Relaxed structures: P63/mmc Zr(0001) on Fm-3m Rh(111)

3 cells of Zr(0001) on 4 of Rh(111), with [01-10] along [10-1]; the film is strained by −4.3% and −4.3% in the plane and +3.2% along its normal. The learned potential PET-MAD placed the film on the substrate, for up to three pairs of terminations. DFT then relaxed up to 6 Å on each side of the interface, with the rest of the substrate held and the rest of the film rigid, and the same atoms of each slab alone.

The strained slab of P63/mmc Zr(0001) alone (Zr15), relaxed in r2SCAN+rVV10:
15
Lattice="5.3662 0 0 -2.6831 4.6473 0 0 0 24" pbc="T T F"
Zr 0.98 4.645 6.804
Zr 1.016 1.577 7.086
Zr -1.69 3.142 7.054
Zr -0.844 1.503 9.463
Zr 1.863 3.164 9.51
Zr -0.741 4.647 9.514
Zr 3.683 0.027 12.217
Zr 1 1.576 12.217
Zr -1.683 3.125 12.217
Zr 1.889 0.021 14.876
Zr -0.794 1.571 14.876
Zr 1.889 3.12 14.876
Zr 3.684 0.025 17.367
Zr 1.001 1.574 17.367
Zr -1.682 3.123 17.367
